Relaxed structures from a DFT study of SiMe3(OEt) adsorbed on Si(100)-(2×1), with one H on each dimer atom

They can include metastable forms and reference structures, such as a clean host or a free molecule. Learned potentials proposed many of the starting structures, and made any amorphous part.

A slab (C5H38OSi57), relaxed in r2SCAN+rVV10 with the first 32 atoms held:
101
Lattice="10.8715 0 0 0 10.8715 0 0 0 34" pbc="T T F"
H 0.806 0.806 5.006
H 6.239 0.804 5
H 1.912 1.912 5.006
H 7.35 1.914 5
H 3.524 3.524 5.006
H 8.957 3.522 5
H 4.63 4.63 5.006
H 10.068 4.632 5
H 0.804 6.239 5
H 6.242 6.242 5.006
H 7.348 7.348 5.006
H 1.914 7.35 5
H 3.522 8.957 5
H 8.959 8.959 5.006
H 4.632 10.068 5
H 10.066 10.066 5.006
Si 0 0 5.928
Si 5.436 0 5.928
Si 2.718 2.718 5.928
Si 8.154 2.718 5.928
Si 0 5.436 5.928
Si 5.436 5.436 5.928
Si 2.718 8.154 5.928
Si 8.154 8.154 5.928
Si 4.077 1.359 7.287
Si 9.513 1.359 7.287
Si 1.359 4.077 7.287
Si 6.795 4.077 7.287
Si 4.077 6.795 7.287
Si 9.513 6.795 7.287
Si 1.359 9.513 7.287
Si 6.795 9.513 7.287
Si 8.131 0.022 8.643
Si 5.458 2.695 8.644
Si 10.848 2.743 8.643
Si 8.177 5.413 8.645
Si 2.693 5.46 8.642
Si 0.024 8.129 8.643
Si 5.414 8.177 8.643
Si 2.741 10.849 8.644
Si 1.359 1.362 9.917
Si 4.073 4.078 9.916
Si 6.795 6.795 9.919
Si 9.513 9.51 9.917
Si 6.796 1.358 10.082
Si 9.514 4.077 10.086
Si 1.358 6.792 10.086
Si 4.078 9.512 10.084
Si 0.001 0 11.227
Si 2.716 2.721 11.236
Si 5.43 5.437 11.23
Si 8.157 8.151 11.236
Si 5.438 0 11.483
Si 8.155 2.716 11.483
Si 0 5.434 11.492
Si 2.718 8.152 11.482
Si 9.59 1.278 12.722
Si 4.002 1.436 12.722
Si 1.433 3.999 12.737
Si 6.714 4.152 12.715
Si 4.151 6.719 12.728
Si 9.438 6.871 12.735
Si 6.875 9.437 12.724
Si 1.284 9.589 12.716
Si 2.215 0.502 13.936
Si 0.51 2.197 13.943
Si 4.93 3.225 13.942
Si 3.227 4.928 13.949
Si 7.635 5.939 13.935
Si 5.944 7.649 13.94
Si 10.374 8.665 13.944
Si 8.665 10.362 13.945
H 2.596 0.132 15.33
H 0.133 2.546 15.342
H 5.313 2.848 15.336
H 2.861 5.308 15.348
H 7.976 5.545 15.331
H 5.582 8.026 15.337
H 10.779 8.306 15.332
H 8.287 10.741 15.34
H 10.64 5.587 15.648
H 2.555 8.062 15.976
H 8.677 7.887 16.615
H 9.784 4.445 16.688
C 10.588 5.185 16.664
H 0.65 4.651 16.858
C 2.812 8.25 17.021
H 3.878 8.059 17.154
H 2.616 9.301 17.237
C 8.705 7.453 17.617
H 2.184 6.311 17.702
H 7.842 6.79 17.716
O 0.616 7.678 17.792
Si 10.297 6.537 17.922
C 1.995 7.367 17.937
H 8.59 8.267 18.336
H 2.289 7.526 18.982
C 10.306 5.785 19.631
H 9.52 5.033 19.736
H 0.387 5.291 19.844
H 10.146 6.545 20.398

A slab (C5H38OSi57), relaxed in r2SCAN+rVV10 with the first 32 atoms held:
101
Lattice="10.8715 0 0 0 10.8715 0 0 0 34" pbc="T T F"
H 0.806 0.806 5.006
H 6.239 0.804 5
H 1.912 1.912 5.006
H 7.35 1.914 5
H 3.524 3.524 5.006
H 8.957 3.522 5
H 4.63 4.63 5.006
H 10.068 4.632 5
H 0.804 6.239 5
H 6.242 6.242 5.006
H 7.348 7.348 5.006
H 1.914 7.35 5
H 3.522 8.957 5
H 8.959 8.959 5.006
H 4.632 10.068 5
H 10.066 10.066 5.006
Si 0 0 5.928
Si 5.436 0 5.928
Si 2.718 2.718 5.928
Si 8.154 2.718 5.928
Si 0 5.436 5.928
Si 5.436 5.436 5.928
Si 2.718 8.154 5.928
Si 8.154 8.154 5.928
Si 4.077 1.359 7.287
Si 9.513 1.359 7.287
Si 1.359 4.077 7.287
Si 6.795 4.077 7.287
Si 4.077 6.795 7.287
Si 9.513 6.795 7.287
Si 1.359 9.513 7.287
Si 6.795 9.513 7.287
Si 8.132 0.023 8.644
Si 5.458 2.695 8.643
Si 10.849 2.74 8.645
Si 8.178 5.412 8.643
Si 2.694 5.46 8.643
Si 0.024 8.13 8.643
Si 5.412 8.178 8.644
Si 2.741 10.849 8.644
Si 1.359 1.357 9.92
Si 4.075 4.077 9.916
Si 6.798 6.796 9.915
Si 9.514 9.511 9.918
Si 6.794 1.359 10.083
Si 9.513 4.077 10.084
Si 1.359 6.796 10.085
Si 4.076 9.514 10.085
Si 2.716 2.72 11.234
Si 5.439 5.436 11.227
Si 8.155 8.153 11.234
Si 0.003 10.865 11.235
Si 5.436 0.002 11.486
Si 8.153 2.717 11.483
Si -0.001 5.438 11.486
Si 2.716 8.157 11.486
Si 9.587 1.278 12.719
Si 4 1.44 12.725
Si 1.434 4.004 12.728
Si 6.717 4.152 12.722
Si 4.157 6.721 12.715
Si 9.437 6.873 12.729
Si 6.873 9.437 12.725
Si 1.282 9.586 12.738
Si 2.212 0.514 13.944
Si 0.502 2.207 13.936
Si 4.926 3.23 13.944
Si 3.229 4.937 13.934
Si 7.645 5.941 13.939
Si 5.946 7.644 13.937
Si 8.662 10.363 13.945
Si 10.363 8.656 13.958
H 2.591 0.164 15.345
H 0.112 2.562 15.332
H 5.303 2.855 15.34
H 2.849 5.339 15.315
H 8.006 5.565 15.338
H 5.579 8.012 15.337
H 8.28 10.749 15.337
H 10.727 8.271 15.352
H 2.747 8.156 15.64
H 10.259 4.724 16.318
H 2.189 3.333 16.612
C 2.811 8.385 16.707
H 3.73 8.947 16.884
H 1.959 9.014 16.969
H 3.647 6.475 17.246
O 1.575 6.426 17.27
C 10.253 4.742 17.41
C 2.793 7.111 17.519
C 2.238 3.617 17.665
H 9.572 5.537 17.724
H 9.846 3.79 17.758
H 3.28 3.856 17.895
Si 1.098 5.048 18.052
H 1.967 2.739 18.258
H 2.884 7.343 18.589
C 1.098 5.332 19.899
H 0.502 6.208 20.165
H 2.107 5.481 20.29
H 0.674 4.471 20.421

A slab (C5H38OSi57), relaxed in r2SCAN+rVV10 with the first 32 atoms held:
101
Lattice="10.8715 0 0 0 10.8715 0 0 0 34" pbc="T T F"
H 0.806 0.806 5.006
H 6.239 0.804 5
H 1.912 1.912 5.006
H 7.35 1.914 5
H 3.524 3.524 5.006
H 8.957 3.522 5
H 4.63 4.63 5.006
H 10.068 4.632 5
H 0.804 6.239 5
H 6.242 6.242 5.006
H 7.348 7.348 5.006
H 1.914 7.35 5
H 3.522 8.957 5
H 8.959 8.959 5.006
H 4.632 10.068 5
H 10.066 10.066 5.006
Si 0 0 5.928
Si 5.436 0 5.928
Si 2.718 2.718 5.928
Si 8.154 2.718 5.928
Si 0 5.436 5.928
Si 5.436 5.436 5.928
Si 2.718 8.154 5.928
Si 8.154 8.154 5.928
Si 4.077 1.359 7.287
Si 9.513 1.359 7.287
Si 1.359 4.077 7.287
Si 6.795 4.077 7.287
Si 4.077 6.795 7.287
Si 9.513 6.795 7.287
Si 1.359 9.513 7.287
Si 6.795 9.513 7.287
Si 8.131 0.024 8.644
Si 5.461 2.695 8.643
Si 10.847 2.741 8.645
Si 8.177 5.412 8.644
Si 2.696 5.459 8.644
Si 0.024 8.132 8.643
Si 5.413 8.176 8.645
Si 2.74 10.848 8.644
Si 1.357 1.358 9.918
Si 4.081 4.078 9.915
Si 6.794 6.792 9.919
Si 9.513 9.514 9.918
Si 6.797 1.361 10.085
Si 9.51 4.076 10.087
Si 1.359 6.795 10.083
Si 4.076 9.512 10.084
Si 10.868 0.001 11.238
Si 2.721 2.719 11.225
Si 5.438 5.433 11.239
Si 8.155 8.152 11.23
Si 5.436 0.002 11.481
Si 8.153 2.718 11.494
Si -0.001 5.437 11.482
Si 2.717 8.153 11.485
Si 9.589 1.283 12.736
Si 4 1.437 12.719
Si 1.438 4 12.713
Si 6.717 4.152 12.739
Si 4.151 6.717 12.726
Si 9.436 6.872 12.725
Si 6.871 9.435 12.717
Si 1.282 9.588 12.727
Si 2.214 0.508 13.939
Si 0.518 2.214 13.938
Si 4.918 3.224 13.948
Si 3.218 4.929 13.944
Si 7.645 5.951 13.946
Si 5.94 7.651 13.94
Si 10.364 8.659 13.948
Si 8.657 10.357 13.944
H 2.596 0.131 15.332
H 0.175 2.608 15.332
H 5.275 2.837 15.343
H 2.833 5.305 15.337
H 8.026 5.596 15.344
H 5.566 8.033 15.335
H 10.738 8.282 15.344
H 8.261 10.712 15.338
H 8.496 2.788 15.629
H 10.513 0.473 16.481
H 10.587 4.908 16.547
C 8.131 2.763 16.66
H 7.325 3.497 16.743
H 7.691 1.778 16.834
C 10.572 0.686 17.559
C 10.226 4.826 17.575
H 1.804 0.303 17.741
O 10.739 2.081 17.745
H 9.495 5.622 17.737
Si 9.483 3.15 17.892
H 9.628 0.339 18.003
H 0.784 9.747 17.985
H 0.201 5.006 18.242
C 0.868 10.82 18.173
H 0.903 0.114 19.251
C 8.776 3.042 19.616
H 7.942 3.736 19.748
H 8.401 2.038 19.83
H 9.533 3.281 20.366

A slab (C5H38OSi57), relaxed in r2SCAN+rVV10 with the first 32 atoms held:
101
Lattice="10.8715 0 0 0 10.8715 0 0 0 34" pbc="T T F"
H 0.806 0.806 5.006
H 6.239 0.804 5
H 1.912 1.912 5.006
H 7.35 1.914 5
H 3.524 3.524 5.006
H 8.957 3.522 5
H 4.63 4.63 5.006
H 10.068 4.632 5
H 0.804 6.239 5
H 6.242 6.242 5.006
H 7.348 7.348 5.006
H 1.914 7.35 5
H 3.522 8.957 5
H 8.959 8.959 5.006
H 4.632 10.068 5
H 10.066 10.066 5.006
Si 0 0 5.928
Si 5.436 0 5.928
Si 2.718 2.718 5.928
Si 8.154 2.718 5.928
Si 0 5.436 5.928
Si 5.436 5.436 5.928
Si 2.718 8.154 5.928
Si 8.154 8.154 5.928
Si 4.077 1.359 7.287
Si 9.513 1.359 7.287
Si 1.359 4.077 7.287
Si 6.795 4.077 7.287
Si 4.077 6.795 7.287
Si 9.513 6.795 7.287
Si 1.359 9.513 7.287
Si 6.795 9.513 7.287
Si 8.131 0.025 8.643
Si 5.46 2.695 8.643
Si 10.847 2.741 8.644
Si 8.177 5.413 8.645
Si 2.696 5.46 8.643
Si 0.024 8.131 8.643
Si 5.413 8.176 8.644
Si 2.741 10.849 8.644
Si 1.357 1.359 9.918
Si 4.08 4.079 9.915
Si 6.795 6.794 9.92
Si 9.514 9.515 9.915
Si 6.799 1.363 10.084
Si 9.511 4.076 10.087
Si 1.359 6.794 10.083
Si 4.078 9.513 10.084
Si 2.718 2.722 11.226
Si 5.438 5.433 11.238
Si 8.154 8.158 11.23
Si -0.001 10.87 11.236
Si 5.439 0.004 11.48
Si 8.155 2.719 11.494
Si 0 5.435 11.485
Si 2.717 8.152 11.482
Si 9.594 1.282 12.733
Si 4.002 1.439 12.712
Si 1.436 4 12.723
Si 6.718 4.153 12.739
Si 4.15 6.718 12.724
Si 9.437 6.876 12.72
Si 6.874 9.443 12.723
Si 1.284 9.586 12.726
Si 2.224 0.503 13.934
Si 0.522 2.204 13.942
Si 4.92 3.223 13.946
Si 3.221 4.93 13.945
Si 7.642 5.96 13.937
Si 5.937 7.656 13.936
Si 10.367 8.657 13.947
Si 8.664 10.362 13.951
H 2.62 0.126 15.322
H 0.165 2.562 15.342
H 5.276 2.831 15.34
H 2.841 5.308 15.339
H 8.021 5.62 15.336
H 5.564 8.031 15.333
H 10.744 8.267 15.339
H 8.283 10.733 15.347
H 8.379 2.872 15.699
H 10.666 4.869 16.124
H 10.863 0.055 16.487
C 8.052 3.015 16.733
H 7.268 3.775 16.729
H 7.592 2.081 17.067
C 10.371 5.012 17.167
H 9.746 5.907 17.215
C 0.25 0.005 17.547
H 1.314 0.223 17.647
H 0.406 5.202 17.746
Si 9.472 3.526 17.837
O 10.601 2.318 17.891
H 0.064 9.859 17.897
H 9.233 0.782 18.217
C 10.303 1.002 18.336
H 10.534 0.925 19.405
H 8.081 4.673 19.542
C 8.819 3.867 19.553
H 8.332 2.986 19.978
H 9.624 4.161 20.23
